Relaxed structures from a DFT study of Mo(CO)6 adsorbed on TiN(111), with a full layer of NH in the places of the next N

They can include metastable forms and reference structures, such as a clean host or a free molecule. Learned potentials proposed many of the starting structures, and made any amorphous part.

A slab (C6H12MoN48O18Ti48), relaxed in r2SCAN+rVV10 with the first 48 atoms held:
133
Lattice="10.3475 0 0 -5.1737 8.9612 0 0 0 31" pbc="T T F"
O 1.725 0 5
O 6.898 0 5
O -0.862 1.494 5
O 4.311 1.494 5
O 1.725 2.987 5
O 6.898 2.987 5
O -0.862 4.481 5
O 4.311 4.481 5
O -3.449 5.974 5
O 1.725 5.974 5
O -0.862 7.468 5
O 4.311 7.468 5
Ti 3.449 0 5.95
Ti 8.623 0 5.95
Ti 0.862 1.494 5.95
Ti 6.036 1.494 5.95
Ti -1.725 2.987 5.95
Ti 3.449 2.987 5.95
Ti 0.862 4.481 5.95
Ti 6.036 4.481 5.95
Ti -1.725 5.974 5.95
Ti 3.449 5.974 5.95
Ti -4.311 7.468 5.95
Ti 0.862 7.468 5.95
N 0 0 7.17
N 5.174 0 7.17
N 2.587 1.494 7.17
N 7.761 1.494 7.17
N 0 2.987 7.17
N 5.174 2.987 7.17
N -2.587 4.481 7.17
N 2.587 4.481 7.17
N 0 5.974 7.17
N 5.174 5.974 7.17
N -2.587 7.468 7.17
N 2.587 7.468 7.17
Ti 1.725 0 8.389
Ti 6.898 0 8.389
Ti -0.862 1.494 8.389
Ti 4.311 1.494 8.389
Ti 1.725 2.987 8.389
Ti 6.898 2.987 8.389
Ti -0.862 4.481 8.389
Ti 4.311 4.481 8.389
Ti -3.449 5.974 8.389
Ti 1.725 5.974 8.389
Ti -0.862 7.468 8.389
Ti 4.311 7.468 8.389
N 3.449 0 9.61
N 8.622 0.001 9.61
N 0.862 1.494 9.61
N 6.036 1.494 9.611
N -1.725 2.987 9.611
N 3.45 2.987 9.611
N 0.863 4.481 9.61
N 6.036 4.48 9.611
N -1.725 5.974 9.61
N 3.449 5.974 9.611
N -4.312 7.468 9.61
N 0.862 7.468 9.61
Ti 0 0.001 10.832
Ti 5.174 0.001 10.835
Ti 2.587 1.494 10.835
Ti 7.761 1.495 10.835
Ti 0 2.988 10.833
Ti 5.174 2.988 10.838
Ti -2.587 4.481 10.836
Ti 2.587 4.482 10.835
Ti 0 5.975 10.832
Ti 5.173 5.975 10.835
Ti -2.587 7.468 10.833
Ti 2.587 7.469 10.833
N 1.725 0 12.05
N 6.898 0.001 12.05
N 1.725 2.987 12.05
N 1.725 5.975 12.05
N -0.863 7.468 12.05
N -0.863 1.495 12.051
N 4.311 1.494 12.053
N 6.899 2.987 12.054
N -0.863 4.48 12.051
N 4.311 4.481 12.054
N -3.45 5.974 12.05
N 4.31 7.468 12.051
Ti 3.451 0.004 13.288
Ti 8.625 0.002 13.283
Ti 0.862 1.498 13.281
Ti 6.038 1.497 13.289
Ti -1.724 2.991 13.291
Ti 3.45 2.991 13.289
Ti 0.862 4.484 13.281
Ti 6.038 4.484 13.289
Ti -1.723 5.979 13.284
Ti 3.451 5.977 13.289
Ti -4.309 7.472 13.283
Ti 0.865 7.47 13.281
N 0 0.001 14.353
N 2.586 1.493 14.351
N 7.761 1.493 14.355
N 0.001 2.988 14.355
N 5.174 2.988 14.362
N -2.586 4.482 14.354
N 2.586 4.482 14.353
N 0 5.975 14.353
N 5.173 5.977 14.352
N -2.588 7.468 14.356
N 2.586 7.469 14.355
N -0.001 8.96 14.35
H 2.547 1.483 15.363
H 7.761 1.461 15.368
H 0.016 2.977 15.37
H 5.162 2.976 15.378
H -2.591 4.495 15.368
H 2.55 4.472 15.366
H -0.002 5.963 15.368
H 5.188 5.984 15.365
H -2.601 7.445 15.37
H 2.57 7.474 15.37
H 0.014 8.927 15.363
H 5.169 8.956 15.368
O 6.392 0.603 17.337
O 2.277 2.942 17.302
O 6.374 5.239 17.352
C 5.862 1.443 17.907
C 3.267 2.927 17.878
C 5.855 4.392 17.921
Mo 4.966 2.91 19.03
C 4.105 1.452 20.196
C 4.104 4.348 20.218
C 6.61 2.898 20.263
O 3.626 0.646 20.849
O 3.622 5.143 20.881
O 7.52 2.888 20.953

A slab (C6H12MoN48O18Ti48), relaxed in r2SCAN+rVV10 with the first 48 atoms held:
133
Lattice="10.3475 0 0 -5.1737 8.9612 0 0 0 31" pbc="T T F"
O 1.725 0 5
O 6.898 0 5
O -0.862 1.494 5
O 4.311 1.494 5
O 1.725 2.987 5
O 6.898 2.987 5
O -0.862 4.481 5
O 4.311 4.481 5
O -3.449 5.974 5
O 1.725 5.974 5
O -0.862 7.468 5
O 4.311 7.468 5
Ti 3.449 0 5.95
Ti 8.623 0 5.95
Ti 0.862 1.494 5.95
Ti 6.036 1.494 5.95
Ti -1.725 2.987 5.95
Ti 3.449 2.987 5.95
Ti 0.862 4.481 5.95
Ti 6.036 4.481 5.95
Ti -1.725 5.974 5.95
Ti 3.449 5.974 5.95
Ti -4.311 7.468 5.95
Ti 0.862 7.468 5.95
N 0 0 7.17
N 5.174 0 7.17
N 2.587 1.494 7.17
N 7.761 1.494 7.17
N 0 2.987 7.17
N 5.174 2.987 7.17
N -2.587 4.481 7.17
N 2.587 4.481 7.17
N 0 5.974 7.17
N 5.174 5.974 7.17
N -2.587 7.468 7.17
N 2.587 7.468 7.17
Ti 1.725 0 8.389
Ti 6.898 0 8.389
Ti -0.862 1.494 8.389
Ti 4.311 1.494 8.389
Ti 1.725 2.987 8.389
Ti 6.898 2.987 8.389
Ti -0.862 4.481 8.389
Ti 4.311 4.481 8.389
Ti -3.449 5.974 8.389
Ti 1.725 5.974 8.389
Ti -0.862 7.468 8.389
Ti 4.311 7.468 8.389
N 3.449 0 9.61
N 8.622 0 9.611
N 0.862 1.494 9.61
N 6.036 1.494 9.611
N -1.725 2.987 9.61
N 3.449 2.988 9.61
N 0.862 4.481 9.611
N 6.035 4.481 9.61
N -1.725 5.975 9.61
N 3.449 5.975 9.611
N -4.312 7.468 9.61
N 0.863 7.468 9.611
Ti 0 0.001 10.835
Ti 5.173 0.001 10.834
Ti 2.587 1.495 10.832
Ti 7.761 1.494 10.835
Ti -0.001 2.987 10.833
Ti 5.173 2.989 10.833
Ti -2.587 4.481 10.832
Ti 2.587 4.482 10.835
Ti 0 5.975 10.834
Ti 5.173 5.975 10.835
Ti -2.587 7.469 10.832
Ti 2.587 7.469 10.838
N 1.724 0.001 12.049
N 4.31 1.494 12.049
N 1.724 2.987 12.05
N 6.898 2.988 12.05
N -0.863 4.481 12.049
N -3.45 5.974 12.049
N 6.898 0 12.053
N -0.863 1.494 12.053
N 4.311 4.481 12.053
N 1.725 5.976 12.053
N -0.863 7.468 12.051
N 4.31 7.468 12.053
Ti 3.447 0.003 13.283
Ti 8.626 0.006 13.293
Ti 0.864 1.501 13.285
Ti 6.038 1.496 13.28
Ti -1.721 2.993 13.285
Ti 3.453 2.99 13.286
Ti 0.865 4.487 13.28
Ti 6.037 4.482 13.286
Ti -1.726 5.979 13.283
Ti 3.452 5.977 13.293
Ti -4.312 7.472 13.28
Ti 0.861 7.472 13.291
N 5.17 0.001 14.349
N -0.003 5.975 14.349
N 0.002 0.002 14.352
N 2.587 1.494 14.356
N 7.76 1.496 14.353
N 0.001 2.991 14.355
N 5.175 2.985 14.355
N -2.587 4.482 14.356
N 2.586 4.48 14.353
N 5.175 5.974 14.353
N -2.59 7.469 14.354
N 2.586 7.469 14.364
H 5.148 0.024 15.362
H 2.582 1.484 15.37
H 7.734 1.51 15.367
H 0.006 3 15.37
H 5.18 2.957 15.37
H 2.559 4.449 15.366
H 7.755 4.473 15.371
H -0.023 5.933 15.361
H 5.196 5.978 15.367
H -2.612 7.459 15.368
H 2.574 7.461 15.379
H -5.15 8.942 15.365
O 6.244 0.898 17.318
O 1.096 5.115 17.317
O 5.073 7.501 17.347
C 6.71 0.024 17.894
C 1.553 5.992 17.894
C 4.086 7.5 17.928
Mo 2.359 7.493 19.036
C 0.646 7.482 20.174
C 3.174 6.049 20.253
C 3.152 8.95 20.252
O -0.31 7.475 20.798
O 8.762 0.801 20.926
O 3.625 5.245 20.927

A slab (C6H12MoN48O18Ti48), relaxed in r2SCAN+rVV10 with the first 48 atoms held:
133
Lattice="10.3475 0 0 -5.1737 8.9612 0 0 0 31" pbc="T T F"
O 1.725 0 5
O 6.898 0 5
O -0.862 1.494 5
O 4.311 1.494 5
O 1.725 2.987 5
O 6.898 2.987 5
O -0.862 4.481 5
O 4.311 4.481 5
O -3.449 5.974 5
O 1.725 5.974 5
O -0.862 7.468 5
O 4.311 7.468 5
Ti 3.449 0 5.95
Ti 8.623 0 5.95
Ti 0.862 1.494 5.95
Ti 6.036 1.494 5.95
Ti -1.725 2.987 5.95
Ti 3.449 2.987 5.95
Ti 0.862 4.481 5.95
Ti 6.036 4.481 5.95
Ti -1.725 5.974 5.95
Ti 3.449 5.974 5.95
Ti -4.311 7.468 5.95
Ti 0.862 7.468 5.95
N 0 0 7.17
N 5.174 0 7.17
N 2.587 1.494 7.17
N 7.761 1.494 7.17
N 0 2.987 7.17
N 5.174 2.987 7.17
N -2.587 4.481 7.17
N 2.587 4.481 7.17
N 0 5.974 7.17
N 5.174 5.974 7.17
N -2.587 7.468 7.17
N 2.587 7.468 7.17
Ti 1.725 0 8.389
Ti 6.898 0 8.389
Ti -0.862 1.494 8.389
Ti 4.311 1.494 8.389
Ti 1.725 2.987 8.389
Ti 6.898 2.987 8.389
Ti -0.862 4.481 8.389
Ti 4.311 4.481 8.389
Ti -3.449 5.974 8.389
Ti 1.725 5.974 8.389
Ti -0.862 7.468 8.389
Ti 4.311 7.468 8.389
N 3.449 0.001 9.611
N 8.623 0 9.61
N 0.863 1.494 9.611
N 6.035 1.494 9.611
N -1.724 2.987 9.61
N 3.449 2.987 9.611
N 0.863 4.48 9.611
N 6.035 4.481 9.61
N -1.724 5.974 9.61
N 3.449 5.974 9.61
N -4.311 7.468 9.611
N 0.862 7.468 9.61
Ti 0 0.001 10.835
Ti 5.174 0 10.835
Ti 2.587 1.494 10.838
Ti 7.761 1.494 10.832
Ti 0 2.987 10.834
Ti 5.174 2.988 10.835
Ti -2.587 4.481 10.832
Ti 2.587 4.481 10.835
Ti 0 5.976 10.833
Ti 5.173 5.974 10.834
Ti -2.586 7.468 10.835
Ti 2.587 7.468 10.832
N 6.898 -0.001 12.049
N 6.898 2.988 12.049
N -0.863 4.481 12.049
N -3.449 5.974 12.05
N 1.725 5.975 12.05
N 4.311 7.468 12.049
N 1.725 0.001 12.053
N -0.863 1.494 12.052
N 4.31 1.494 12.053
N 1.725 2.986 12.053
N 4.311 4.481 12.053
N -0.863 7.468 12.052
Ti 3.452 0.002 13.292
Ti 8.621 0.005 13.283
Ti 0.862 1.497 13.292
Ti 6.036 1.497 13.28
Ti -1.726 2.989 13.283
Ti 3.452 2.992 13.294
Ti 0.865 4.482 13.28
Ti 6.038 4.487 13.286
Ti -1.721 5.976 13.284
Ti 3.453 5.979 13.286
Ti -4.309 7.473 13.281
Ti 0.864 7.468 13.284
N -0.003 2.988 14.35
N 10.345 0 14.351
N 2.587 1.494 14.364
N 7.757 1.494 14.354
N 5.176 2.988 14.353
N -2.587 4.481 14.356
N 2.587 4.483 14.353
N 0.001 5.971 14.354
N 5.176 5.978 14.355
N -2.586 7.466 14.352
N 2.587 7.469 14.356
N 0.002 8.96 14.351
H 5.201 -0.001 15.364
H 2.577 1.48 15.379
H 7.734 1.484 15.369
H -0.019 3.012 15.363
H 5.196 2.966 15.367
H 2.558 4.492 15.367
H 7.756 4.471 15.37
H 0.005 5.946 15.369
H 5.181 5.987 15.37
H -2.611 7.43 15.364
H 2.581 7.46 15.37
H 5.15 8.921 15.363
O 5.151 1.411 17.342
O 1.162 3.739 17.329
O -4.051 7.98 17.304
C 4.163 1.387 17.921
C 1.622 2.864 17.907
C -3.568 8.842 17.882
Mo 2.44 1.359 19.035
C 0.737 1.339 20.188
C -1.917 8.849 20.219
C 3.253 2.792 20.267
O -0.214 1.325 20.82
O 3.704 3.589 20.949
O -1.465 8.029 20.872

A slab (C6H12MoN48O18Ti48), relaxed in r2SCAN+rVV10 with the first 48 atoms held:
133
Lattice="10.3475 0 0 -5.1737 8.9612 0 0 0 31" pbc="T T F"
O 1.725 0 5
O 6.898 0 5
O -0.862 1.494 5
O 4.311 1.494 5
O 1.725 2.987 5
O 6.898 2.987 5
O -0.862 4.481 5
O 4.311 4.481 5
O -3.449 5.974 5
O 1.725 5.974 5
O -0.862 7.468 5
O 4.311 7.468 5
Ti 3.449 0 5.95
Ti 8.623 0 5.95
Ti 0.862 1.494 5.95
Ti 6.036 1.494 5.95
Ti -1.725 2.987 5.95
Ti 3.449 2.987 5.95
Ti 0.862 4.481 5.95
Ti 6.036 4.481 5.95
Ti -1.725 5.974 5.95
Ti 3.449 5.974 5.95
Ti -4.311 7.468 5.95
Ti 0.862 7.468 5.95
N 0 0 7.17
N 5.174 0 7.17
N 2.587 1.494 7.17
N 7.761 1.494 7.17
N 0 2.987 7.17
N 5.174 2.987 7.17
N -2.587 4.481 7.17
N 2.587 4.481 7.17
N 0 5.974 7.17
N 5.174 5.974 7.17
N -2.587 7.468 7.17
N 2.587 7.468 7.17
Ti 1.725 0 8.389
Ti 6.898 0 8.389
Ti -0.862 1.494 8.389
Ti 4.311 1.494 8.389
Ti 1.725 2.987 8.389
Ti 6.898 2.987 8.389
Ti -0.862 4.481 8.389
Ti 4.311 4.481 8.389
Ti -3.449 5.974 8.389
Ti 1.725 5.974 8.389
Ti -0.862 7.468 8.389
Ti 4.311 7.468 8.389
N 3.449 0 9.611
N 8.623 0 9.611
N 0.862 1.494 9.611
N 6.036 1.494 9.611
N -1.724 2.987 9.61
N 3.449 2.987 9.611
N 0.863 4.481 9.61
N 6.036 4.481 9.611
N -1.724 5.974 9.61
N 3.449 5.975 9.611
N -4.311 7.468 9.611
N 0.862 7.468 9.611
Ti 0.001 0.001 10.835
Ti 5.174 0.002 10.834
Ti 2.588 1.494 10.834
Ti 7.761 1.495 10.834
Ti 0.001 2.988 10.834
Ti 5.174 2.988 10.834
Ti -2.587 4.482 10.834
Ti 2.587 4.482 10.835
Ti 0.001 5.976 10.834
Ti 5.174 5.975 10.834
Ti -2.586 7.468 10.835
Ti 2.587 7.469 10.834
N 1.725 0 12.052
N 6.898 0.001 12.051
N -0.862 1.494 12.051
N 4.312 1.494 12.052
N 1.725 2.987 12.051
N 6.898 2.988 12.051
N -0.862 4.481 12.05
N 4.312 4.481 12.051
N -3.449 5.974 12.051
N 1.724 5.975 12.051
N -0.862 7.468 12.051
N 4.312 7.468 12.052
Ti 3.451 0.004 13.286
Ti 8.625 0.005 13.286
Ti 0.864 1.499 13.286
Ti 6.039 1.497 13.286
Ti -1.722 2.992 13.284
Ti 3.452 2.992 13.286
Ti 0.864 4.485 13.284
Ti 6.04 4.485 13.286
Ti -1.722 5.978 13.284
Ti 3.45 5.978 13.286
Ti -4.308 7.471 13.286
Ti 0.863 7.47 13.285
N 0.001 0 14.354
N 5.174 0 14.356
N 2.587 1.495 14.356
N 7.76 1.495 14.351
N 0 2.988 14.355
N 5.175 2.988 14.356
N -2.586 4.482 14.355
N 2.588 4.48 14.351
N 0.001 5.975 14.355
N 5.173 5.975 14.354
N -2.586 7.47 14.351
N 2.588 7.47 14.354
H 2.58 1.488 15.37
H 7.774 1.504 15.364
H -0.018 2.975 15.37
H 5.172 2.979 15.37
H -2.588 4.486 15.37
H 2.557 4.479 15.364
H 0.005 5.957 15.37
H 5.164 5.953 15.368
H -2.584 7.434 15.364
H 2.573 7.47 15.368
H -0.006 8.95 15.37
H -5.166 8.953 15.368
O 9.106 1.197 17.347
O 2.167 5.801 17.345
O -3.528 6.448 17.351
C 9.238 0.21 17.914
C 2.952 6.41 17.913
C 5.898 6.827 17.917
Mo 4.303 7.47 19.039
C 4.541 5.815 20.234
C 2.745 8.091 20.227
C -4.731 8.508 20.232
O 1.173 0.126 20.892
O 4.675 4.895 20.897
O 1.877 8.435 20.885

A slab (C6H12MoN48O18Ti48), relaxed in rev-vdW-DF2 with the first 48 atoms held:
133
Lattice="10.362 0 0 -5.181 8.9737 0 0 0 31.0434" pbc="T T F"
O 1.727 0 5.007
O 6.908 0 5.007
O -0.863 1.496 5.007
O 4.317 1.496 5.007
O 1.727 2.991 5.007
O 6.908 2.991 5.007
O -0.863 4.487 5.007
O 4.317 4.487 5.007
O -3.454 5.982 5.007
O 1.727 5.982 5.007
O -0.863 7.479 5.007
O 4.317 7.479 5.007
Ti 3.454 0 5.958
Ti 8.635 0 5.958
Ti 0.863 1.496 5.958
Ti 6.045 1.496 5.958
Ti -1.727 2.991 5.958
Ti 3.454 2.991 5.958
Ti 0.863 4.487 5.958
Ti 6.045 4.487 5.958
Ti -1.727 5.982 5.958
Ti 3.454 5.982 5.958
Ti -4.317 7.479 5.958
Ti 0.863 7.479 5.958
N 0 0 7.18
N 5.181 0 7.18
N 2.591 1.496 7.18
N 7.772 1.496 7.18
N 0 2.991 7.18
N 5.181 2.991 7.18
N -2.591 4.487 7.18
N 2.591 4.487 7.18
N 0 5.982 7.18
N 5.181 5.982 7.18
N -2.591 7.479 7.18
N 2.591 7.479 7.18
Ti 1.727 0 8.401
Ti 6.908 0 8.401
Ti -0.863 1.496 8.401
Ti 4.317 1.496 8.401
Ti 1.727 2.991 8.401
Ti 6.908 2.991 8.401
Ti -0.863 4.487 8.401
Ti 4.317 4.487 8.401
Ti -3.454 5.982 8.401
Ti 1.727 5.982 8.401
Ti -0.863 7.479 8.401
Ti 4.317 7.479 8.401
N 3.454 0.001 9.623
N 8.635 0.001 9.623
N 0.864 1.496 9.623
N 6.044 1.496 9.624
N -1.727 2.992 9.623
N 3.455 2.992 9.624
N 0.864 4.487 9.623
N 6.045 4.487 9.624
N -1.727 5.983 9.623
N 3.454 5.983 9.624
N -4.317 7.478 9.623
N 0.864 7.479 9.623
Ti 0.001 0.002 10.848
Ti 0.001 2.993 10.849
Ti 0.001 5.984 10.848
Ti -2.589 7.48 10.849
Ti 2.592 7.479 10.849
Ti 5.181 0.002 10.851
Ti 2.591 1.497 10.851
Ti 7.773 1.498 10.85
Ti 5.182 2.993 10.852
Ti -2.589 4.488 10.851
Ti 2.592 4.489 10.851
Ti 5.182 5.984 10.851
N 1.728 0.001 12.067
N 6.908 0.001 12.066
N -0.863 1.497 12.066
N 4.318 1.496 12.069
N 1.728 2.992 12.066
N 6.909 2.992 12.069
N -0.863 4.487 12.066
N 4.318 4.488 12.069
N -3.454 5.983 12.066
N 1.728 5.984 12.067
N -0.863 7.479 12.067
N 4.317 7.478 12.066
Ti 3.457 0.004 13.305
Ti 8.637 0.001 13.297
Ti 0.864 1.499 13.297
Ti 6.047 1.499 13.302
Ti -1.726 2.994 13.304
Ti 3.456 2.994 13.302
Ti 0.864 4.489 13.298
Ti 6.047 4.49 13.302
Ti -1.724 5.987 13.297
Ti 3.456 5.985 13.305
Ti -4.314 7.483 13.297
Ti 0.867 7.48 13.298
N 0.001 0.001 14.379
N 5.182 0 14.379
N 2.59 1.496 14.378
N 7.773 1.496 14.378
N 0.002 2.992 14.381
N 5.182 2.992 14.385
N -2.589 4.489 14.378
N 2.59 4.488 14.379
N 0.001 5.983 14.379
N 5.182 5.985 14.379
N -2.591 7.478 14.381
N 2.591 7.48 14.381
H 2.561 1.499 15.401
H 7.776 1.46 15.4
H 0.011 2.984 15.405
H 5.179 2.984 15.41
H -2.588 4.508 15.401
H 2.562 4.47 15.402
H -0.004 5.976 15.403
H 5.199 5.994 15.401
H -2.602 7.458 15.405
H 2.58 7.486 15.405
H 0.017 8.949 15.402
H 5.177 8.967 15.403
O 6.588 0.65 17.436
O 6.545 5.332 17.435
O 2.539 2.961 17.454
C 6.097 1.505 18.035
C 6.069 4.47 18.037
C 3.527 2.966 18.05
Mo 5.241 2.979 19.183
C 4.425 1.514 20.38
C 6.931 2.994 20.362
C 4.393 4.421 20.386
O 3.968 0.696 21.048
O 7.875 3.003 21.019
O 3.918 5.225 21.058

A slab (C6H12MoN48O18Ti48), relaxed in vdW-DF2 with the first 48 atoms held:
133
Lattice="10.6041 0 0 -5.3021 9.1834 0 0 0 31.7688" pbc="T T F"
O 1.768 0 5.124
O 7.069 0 5.124
O -0.883 1.531 5.124
O 4.418 1.531 5.124
O 1.768 3.061 5.124
O 7.069 3.061 5.124
O -0.883 4.592 5.124
O 4.418 4.592 5.124
O -3.535 6.122 5.124
O 1.768 6.122 5.124
O -0.883 7.653 5.124
O 4.418 7.653 5.124
Ti 3.534 0 6.098
Ti 8.837 0 6.098
Ti 0.883 1.531 6.098
Ti 6.186 1.531 6.098
Ti -1.768 3.061 6.098
Ti 3.534 3.061 6.098
Ti 0.883 4.592 6.098
Ti 6.186 4.592 6.098
Ti -1.768 6.122 6.098
Ti 3.534 6.122 6.098
Ti -4.418 7.653 6.098
Ti 0.883 7.653 6.098
N 0 0 7.348
N 5.302 0 7.348
N 2.651 1.531 7.348
N 7.953 1.531 7.348
N 0 3.061 7.348
N 5.302 3.061 7.348
N -2.651 4.592 7.348
N 2.651 4.592 7.348
N 0 6.122 7.348
N 5.302 6.122 7.348
N -2.651 7.653 7.348
N 2.651 7.653 7.348
Ti 1.768 0 8.597
Ti 7.069 0 8.597
Ti -0.883 1.531 8.597
Ti 4.418 1.531 8.597
Ti 1.768 3.061 8.597
Ti 7.069 3.061 8.597
Ti -0.883 4.592 8.597
Ti 4.418 4.592 8.597
Ti -3.535 6.122 8.597
Ti 1.768 6.122 8.597
Ti -0.883 7.653 8.597
Ti 4.418 7.653 8.597
N 3.535 0.001 9.847
N 8.836 0.001 9.847
N 0.884 1.531 9.847
N 6.186 1.531 9.848
N -1.768 3.062 9.847
N 3.535 3.062 9.848
N 0.884 4.592 9.847
N 6.186 4.592 9.848
N -1.768 6.122 9.847
N 3.535 6.122 9.847
N -4.418 7.653 9.847
N 0.884 7.653 9.847
Ti 0 0.001 11.099
Ti 5.302 0.001 11.103
Ti 2.651 1.531 11.103
Ti 7.954 1.532 11.104
Ti 0 3.062 11.102
Ti 5.302 3.062 11.104
Ti -2.65 4.592 11.104
Ti 2.651 4.593 11.103
Ti 0 6.124 11.1
Ti 5.302 6.123 11.103
Ti -2.651 7.654 11.101
Ti 2.651 7.654 11.101
N 1.767 -0.001 12.344
N 7.069 0 12.344
N -0.884 1.531 12.346
N 4.418 1.53 12.347
N 1.767 3.061 12.344
N 7.07 3.061 12.348
N -0.884 4.591 12.346
N 4.417 4.592 12.348
N -3.535 6.122 12.344
N 1.767 6.123 12.345
N -0.885 7.653 12.345
N 4.417 7.653 12.345
Ti 3.537 0.004 13.62
Ti 8.838 0.001 13.613
Ti 0.882 1.534 13.611
Ti 6.187 1.533 13.616
Ti -1.768 3.064 13.623
Ti 3.536 3.064 13.617
Ti 0.883 4.594 13.612
Ti 6.187 4.595 13.616
Ti -1.766 6.126 13.613
Ti 3.537 6.124 13.621
Ti -4.416 7.657 13.613
Ti 0.886 7.654 13.612
N 0 0 14.692
N 2.649 1.529 14.689
N 7.953 1.529 14.694
N 0.001 3.061 14.695
N 5.301 3.061 14.697
N -2.651 4.593 14.693
N 2.65 4.592 14.692
N 0 6.122 14.692
N 5.302 6.124 14.691
N -2.652 7.652 14.695
N 2.65 7.654 14.695
N -0.001 9.182 14.69
H 2.618 1.531 15.707
H 7.95 1.5 15.712
H 0.015 3.055 15.714
H 5.298 3.056 15.718
H -2.657 4.613 15.712
H 2.622 4.58 15.71
H -0.002 6.117 15.712
H 5.322 6.132 15.71
H -2.661 7.637 15.714
H 2.64 7.662 15.714
H 0.019 9.16 15.708
H 5.299 9.18 15.712
O 2.44 2.981 17.721
O 6.568 0.656 17.768
O 6.545 5.33 17.762
C 3.418 2.981 18.334
C 6.051 1.491 18.375
C 6.037 4.49 18.37
Mo 5.141 2.988 19.536
C 4.262 1.497 20.739
C 4.245 4.478 20.729
C 6.828 2.997 20.801
O 3.78 0.682 21.395
O 3.752 5.294 21.374
O 7.747 3.001 21.495
